Relaxed surfaces of Cd2GeSiAs4 (I-4)

Miller indices refer to the conventional cell with roughly a = 6.0 Å, c = 11.3 Å. A slab's termination, or an adsorbate's site, needn't be the most stable one. Unless it was free, the lattice is the bulk crystal's, which may come from another functional.

A (001) slab with As6Cd3Si beyond the crystal's formula (10 As, 5 Cd, 1 Ge and 2 Si atoms), relaxed in r2SCAN+rVV10:
18
Lattice="5.9274 0 0 0 5.9274 0 0 0 28.2687" pbc="T T F"
As 5.44 0.232 8.552
Cd 3.571 2.094 9.08
As 1.065 1.501 9.939
As 4.399 4.472 10.065
Si 5.815 3.036 11.334
Cd 2.601 5.867 11.449
As 4.248 1.739 12.591
As 1.166 4.258 12.865
Cd 5.522 0.037 14.126
Ge 2.801 2.989 14.136
As 1.509 1.362 15.386
As 4.036 4.459 15.676
Cd 5.848 2.821 16.804
Si 2.681 0.055 16.928
As 1.27 4.592 18.236
As 4.248 1.259 18.277
Cd 3.659 3.748 19.184
As 5.489 5.653 19.709

A (001) slab with As4CdGe beyond the crystal's formula (12 As, 5 Cd, 3 Ge and 2 Si atoms, net moment 1.5 μB), relaxed in r2SCAN+rVV10:
22
Lattice="5.9274 0 0 0 5.9274 0 0 0 28.2687" pbc="T T F"
As 3.853 0.796 7.286
As 2.075 5.131 7.286
Ge 0 0 8.555
Cd 2.964 2.964 8.551
As 1.232 1.556 10.002
As 4.695 4.371 10.002
Cd 2.964 0 11.272
Si 0 2.964 11.41
As 4.457 1.66 12.714
As 1.47 4.267 12.714
Cd 0 0 14.134
Ge 2.964 2.964 14.134
As 1.66 1.47 15.554
As 4.267 4.457 15.554
Si 2.964 0 16.859
Cd 0 2.964 16.997
As 4.371 1.232 18.267
As 1.556 4.695 18.267
Ge 0 0 19.713
Cd 2.964 2.964 19.717
As 0.796 2.075 20.982
As 5.131 3.853 20.982

A (001) slab with As4Cd3Ge beyond the crystal's formula (8 As, 5 Cd, 2 Ge and 1 Si atoms), relaxed in r2SCAN+rVV10:
16
Lattice="5.9274 0 0 0 5.9274 0 0 0 25.4409" pbc="T T F"
Cd 0 2.964 8.131
As 4.263 1.008 8.47
As 1.664 4.919 8.47
Cd 2.964 2.964 9.797
Ge 0 0 9.969
As 1.316 1.545 11.37
As 4.612 4.383 11.37
Cd 2.964 0 12.72
Si 0 2.964 12.72
As 4.509 1.648 14.071
As 1.419 4.28 14.071
Ge 2.964 2.964 15.472
Cd 0 0 15.644
As 1.956 1.299 16.971
As 3.972 4.628 16.971
Cd 0 2.964 17.31

A (305) slab (28 As, 14 Cd, 7 Ge and 7 Si atoms), relaxed in r2SCAN+rVV10 with the first 21 atoms held:
56
Lattice="5.9274 0 0 -2.9637 22.2455 0 0 0 24.3393" pbc="T T F"
As -1.279 14.259 10.338
Si 0 12.286 10.518
As 4.479 10.426 10.572
Cd 0 8.25 10.886
As 4.243 6.23 11.025
Cd 0 4.213 11.255
Ge 0 0.176 11.623
As 4.412 2.083 11.611
As 1.684 20.358 11.812
As 1.516 16.525 12.046
Si 2.964 18.385 11.992
Cd 2.964 14.349 12.36
As 1.279 12.329 12.498
Cd 2.964 10.312 12.728
Ge 2.964 6.275 13.097
As 1.448 8.182 13.084
As 1.684 4.211 13.285
As 1.516 0.379 13.519
Si 2.964 2.239 13.465
Cd 0 20.448 13.834
As -1.684 18.428 13.972
As 4.606 2.084 7.157
As 1.326 20.595 7.289
As 4.58 6.228 7.401
As 0.987 16.229 7.879
Ge -0.367 4.161 7.96
Si 5.443 0.116 8.064
Cd 2.402 18.393 8.306
As 1.228 12.014 8.539
As 1.485 8.104 8.616
Cd 2.544 14.339 8.752
Si 2.95 6.271 9.042
As 1.662 4.262 9.145
Ge 2.557 10.134 9.213
Cd 3.033 2.047 9.343
As 1.283 0.095 9.569
Cd 0.073 20.292 9.664
Ge 0.028 16.327 10.063
As -1.539 18.222 10.094
Cd 0.085 16.494 14.259
As -1.43 14.337 14.52
Ge -0.031 12.324 14.569
As -1.338 10.286 14.796
Cd -0.284 3.827 14.92
As 4.62 6.378 14.964
Si 0.038 8.351 14.987
Cd 5.365 0.157 15.201
As 3.798 2.232 15.648
Ge 2.479 18.49 15.591
Si 2.613 14.496 15.776
As 1.253 20.296 16.297
Cd 2.477 10.452 16.364
Cd 2.784 7.133 16.501
As 1.614 16.438 16.513
As 1.287 12.778 16.592
As 0.837 8.524 17.194

A (305) slab (56 As, 28 Cd, 14 Ge and 14 Si atoms), relaxed in r2SCAN+rVV10 with the first 44 atoms held:
112
Lattice="11.8549 0 0 -2.9637 22.2455 0 0 0 24.6953" pbc="T T F"
Ge 2.964 10.224 10.506
Ge 8.891 10.224 10.506
As 1.448 12.131 10.493
As 7.376 12.131 10.493
As 1.684 8.16 10.694
As 7.612 8.16 10.694
As 1.516 4.327 10.928
As 7.443 4.327 10.928
Si 2.964 6.187 10.874
Si 8.891 6.187 10.874
Cd 2.964 2.151 11.242
Cd 8.891 2.151 11.242
As 1.279 0.131 11.381
As 7.207 0.131 11.381
Cd 0 20.359 11.611
Cd 5.927 20.359 11.611
Ge 0 16.323 11.979
Ge 5.927 16.323 11.979
As -1.516 18.23 11.967
As 4.412 18.23 11.967
As -1.279 14.259 12.168
As 4.648 14.259 12.168
Si 0 12.286 12.348
Si 5.927 12.286 12.348
As 4.479 10.426 12.402
As 10.407 10.426 12.402
Cd 0 8.25 12.716
Cd 5.927 8.25 12.716
As 4.243 6.23 12.854
As 10.171 6.23 12.854
Cd 0 4.213 13.084
Cd 5.927 4.213 13.084
As 4.412 2.083 13.44
As 10.339 2.083 13.44
Ge 0 0.176 13.453
Ge 5.927 0.176 13.453
As 1.684 20.358 13.641
As 7.612 20.358 13.641
Si 2.964 18.385 13.821
Si 8.891 18.385 13.821
As 1.516 16.525 13.875
As 7.443 16.525 13.875
Cd 2.964 14.349 14.19
Cd 8.891 14.349 14.19
As 4.577 18.098 7.474
As -1.36 18.225 7.524
As 4.108 21.95 7.461
As 4.316 14.412 7.646
As -1.62 14.487 7.642
As 1.593 0.105 7.675
Cd 8.927 1.357 7.969
Ge 5.548 20.143 8.237
As 3.9 10.129 8.295
As 9.837 10.18 8.309
Ge -0.388 20.297 8.275
Si 5.462 16.166 8.417
Si -0.49 16.256 8.413
Ge 0.267 4.381 8.725
Cd 5.395 12.216 8.711
Cd -0.55 12.286 8.718
As 4.208 5.935 8.885
As 10.137 5.89 8.927
As 4.445 2.03 8.954
Cd -0.499 8.216 9.112
Cd 5.502 8.259 9.12
Si 0.047 0.204 9.375
As 10.788 2.272 9.359
Si 5.808 0.16 9.461
As 1.621 20.372 9.508
As 7.526 20.481 9.469
Ge 5.529 4.07 9.574
Cd 3.041 18.176 9.709
Cd 8.917 18.249 9.717
As 1.28 16.237 9.914
As 7.22 16.246 9.924
Cd 3.049 14.189 10.028
Cd 8.977 14.2 10.021
As 1.282 12.295 14.321
As 7.193 12.313 14.332
Cd 3.031 10.329 14.601
Cd 8.999 10.407 14.634
Ge 8.923 6.284 14.929
As 1.569 8.135 14.877
As 7.478 8.254 14.891
Ge 2.984 6.107 14.955
As 7.639 4.271 15.073
As 1.803 3.987 15.284
Cd -0.266 19.954 15.304
Cd 5.541 20.186 15.294
As 1.696 0.229 15.36
Si 3.265 2.054 15.416
Si 8.874 2.295 15.351
As 7.125 0.59 15.592
Cd -0.57 16.263 15.554
Cd 5.366 16.306 15.57
Ge 5.42 12.333 15.943
Ge -0.477 12.351 15.943
As -2.123 18.352 15.996
As 3.824 18.415 15.99
Si -0.297 8.354 16.146
Si 5.612 8.311 16.176
As -1.714 14.158 16.645
As 4.217 14.17 16.645
Cd 5.58 4.197 16.675
Cd -0.407 4.299 16.702
Cd 11.651 1.026 16.808
As -1.311 10.297 16.88
As 4.552 10.26 16.86
As 5.111 1.596 16.965
As 4.34 6.514 16.969
As 10.252 6.626 16.96
As 9.729 2.427 17.541

A (211) slab (16 As, 8 Cd, 4 Ge and 4 Si atoms), relaxed in r2SCAN+rVV10 with the first 13 atoms held:
32
Lattice="6.9392 0 0 -0.6555 10.8624 0 0 0 24.215" pbc="T T F"
As 3.963 9.846 10.2
Cd 5.346 5.355 10.412
As 2.902 6.219 10.903
Cd 4.408 1.464 11.057
As 1.943 2.37 11.254
Si 2.814 8.437 11.701
As 0.572 9.148 11.869
Ge 1.876 4.546 12.346
As 6.495 5.147 12.778
Cd 0.938 0.656 12.99
As 5.434 1.52 13.481
Cd 6.284 7.628 13.635
As 3.819 8.533 13.832
Ge 4.451 4.053 7.397
As 2.031 3.67 7.482
As 0.554 0.187 8.105
Cd 2.244 10.223 8.408
As 6.056 7.115 8.459
Cd 1.36 5.904 8.714
Si 0.903 2.378 9.102
As 5.542 2.934 9.265
Ge 6.29 9.157 9.685
Si 5.366 3.633 14.42
As 3.11 4.604 14.518
Ge 3.811 10.748 14.892
Cd 2.164 7.084 15.232
As 2.233 0.61 15.391
Cd 1.464 3.095 15.799
Si 0.048 10 16.172
As -0.08 7.755 16.361
As 5.988 2.969 16.7
As 5.776 0.416 16.936

A (100) slab (16 As, 8 Cd, 4 Ge and 4 Si atoms), relaxed in r2SCAN+rVV10 with the first 16 atoms held:
32
Lattice="5.9274 0 0 0 11.0609 0 0 0 27.683" pbc="T T F"
Cd 0 0 11.602
Cd 2.964 2.765 11.602
Ge 0 5.53 11.602
Si 2.964 8.296 11.602
As 1.516 6.944 12.881
As 4.243 9.647 13.05
As 4.648 4.117 13.117
As 1.448 1.414 13.286
Ge 2.964 0 14.566
Si 0 2.765 14.566
Cd 2.964 5.53 14.566
Cd 0 8.296 14.566
As 4.479 1.414 15.845
As 1.279 4.117 16.014
As 1.684 9.647 16.081
As 4.412 6.944 16.25
As 3.857 3.545 7.153
As 1.892 1.889 7.388
Si 5.741 2.874 8.551
Cd 3.296 5.339 9.01
Ge 2.672 0.41 9.163
As 4.641 1.385 9.971
As 1.164 4.174 10.026
As 1.584 9.513 9.997
As 4.615 7.169 10.287
Cd 3.602 3.562 17.239
Cd 5.488 10.541 17.346
Ge 5.696 5.285 17.557
Si 2.873 8.158 17.551
As 1.624 6.482 18.846
As 3.764 9.66 19.159
Cd 5.717 8.108 19.448

A (301) slab (24 As, 12 Cd, 6 Ge and 6 Si atoms), relaxed in r2SCAN+rVV10 with the first 23 atoms held:
48
Lattice="5.9274 0 0 -2.9637 16.8539 0 0 0 28.5198" pbc="T T F"
Cd 0 7.645 11.605
As 4.479 0.646 11.654
Ge 2.964 10.367 12.091
As 1.279 3.277 12.295
Si 0 13.089 12.577
As 4.412 6.019 13.025
Cd 2.964 15.812 13.063
As 1.684 8.709 13.334
Cd 2.964 1.68 13.55
As -1.448 11.534 13.599
Ge 0 4.402 14.036
As 1.279 14.165 14.24
Si 2.964 7.124 14.522
As 1.448 0.053 14.97
Cd 0 9.846 15.008
As 4.648 2.744 15.279
As 1.516 5.569 15.544
Cd 2.964 12.568 15.495
Ge 0 15.29 15.981
As 4.243 8.2 16.185
Si 0 1.159 16.467
As 1.448 10.942 16.915
Cd 2.964 3.881 16.953
As -0.951 7.416 7.404
As 1.007 9.057 7.452
Si 2.851 8.132 8.749
Ge -0.117 5.692 8.887
As 1.523 1.24 9.136
As 4.625 3.629 9.138
Cd 0.409 10.581 9.512
As 1.831 6.414 9.978
As 4.177 9.311 10.329
Si 0.015 2.221 10.552
Ge -0.453 16.615 10.681
As 1.655 12.208 11.088
Cd 3.249 4.561 11.159
As -1.402 14.506 11.239
Cd 0.634 7.426 17.279
As -1.287 13.588 17.279
As 1.62 16.358 17.53
Ge 2.719 9.064 17.905
As 0.853 2.537 18.248
Si -0.098 11.848 18.44
Cd 2.719 0.924 18.458
Cd 2.538 14.143 18.729
As -1.343 9.965 19.399
Cd 2.737 11.417 20.323
As 0.781 13.005 20.324

A (301) slab (36 As, 18 Cd, 9 Ge and 9 Si atoms), relaxed in r2SCAN+rVV10 with the first 23 atoms held:
72
Lattice="5.9274 0 0 -2.9637 16.8539 0 0 0 34.3548" pbc="T T F"
Si 2.964 7.124 14.522
As 1.448 0.053 14.97
Cd 0 9.846 15.008
As 4.648 2.744 15.279
As 1.516 5.569 15.544
Cd 2.964 12.568 15.495
Ge 0 15.29 15.981
As 4.243 8.2 16.185
Si 0 1.159 16.467
As 1.448 10.942 16.915
Cd 2.964 3.881 16.953
As -1.279 13.632 17.224
Cd 0 6.603 17.44
As 1.516 16.457 17.489
Ge 2.964 9.325 17.926
As 1.279 2.234 18.13
Si 0 12.047 18.412
As 4.412 4.976 18.86
Cd 2.964 14.769 18.898
As 1.684 7.667 19.169
Cd 2.964 0.637 19.385
As -1.448 10.492 19.434
Ge 0 3.36 19.871
As -0.979 7.451 7.481
As 0.984 9.077 7.509
Si 2.829 8.173 8.825
Ge -0.133 5.722 8.957
As 1.661 1.32 9.159
As 4.602 3.652 9.188
Cd 0.367 10.612 9.546
As 1.82 6.438 10.049
As 4.114 9.408 10.399
Si 0.046 2.222 10.527
Ge -0.329 16.676 10.695
As 1.638 12.281 11.07
Cd 3.167 4.513 11.221
As -1.344 14.544 11.15
Cd -0.063 7.721 11.591
As 4.647 0.584 11.666
Ge 2.9 10.506 12.165
As 1.229 3.181 12.34
Si -0.016 13.136 12.534
As 4.428 6.003 13.028
Cd 3.062 15.653 13.013
As 1.67 8.734 13.347
Cd 3.026 1.614 13.513
As -1.413 11.563 13.638
Ge 0.026 4.405 14.041
As 1.268 14.161 14.249
As 1.255 13.134 20.089
Si 3.007 6.07 20.342
Cd -0.022 8.817 20.822
As -1.52 15.861 20.833
As 4.648 1.69 21.157
Cd 2.985 11.567 21.293
As 1.499 4.602 21.429
Ge -0.039 14.205 21.842
As 4.21 7.16 22.042
Si 0.06 0.149 22.366
Cd 2.612 2.533 22.565
As 1.458 9.939 22.681
As -1.315 12.533 23.142
Cd 0.584 6.461 23.169
As 1.632 15.297 23.334
Ge 2.691 8.068 23.72
As 0.834 1.407 24.208
Si -0.084 10.794 24.246
Cd -0.226 16.661 24.334
Cd 2.501 13.114 24.58
As -1.348 8.922 25.203
Cd 2.75 10.381 26.147
As 0.765 11.931 26.158

A (101) slab (12 As, 6 Cd, 3 Ge and 3 Si atoms), relaxed in r2SCAN+rVV10 with the first 10 atoms held:
24
Lattice="5.9274 0 0 -2.9637 6.2745 0 0 0 29.356" pbc="T T F"
As 1.279 1.544 11.717
Cd 0 5.912 12.415
As -1.516 3.925 13.261
Ge 0 2.075 13.721
As 4.648 0.113 14.389
Si 2.964 4.512 15.027
As 1.516 2.717 15.516
Cd 2.964 0.675 16.333
As -1.684 5.019 16.941
Cd 0 3.112 17.639
As 1.102 0.245 7.855
Cd 2.852 2.045 8.045
Ge 0.121 4.909 8.165
As -1.138 3.058 9.302
Si -0.032 1.001 9.808
As 1.393 5.559 10.242
Cd 2.882 3.578 11.119
As 4.363 1.115 18.42
Ge 2.953 5.609 18.94
As 1.759 3.625 19.712
Si 3.107 1.687 20.328
As 1.264 0.164 20.903
Cd -0.419 4.048 21.209
As 4.829 1.623 21.987
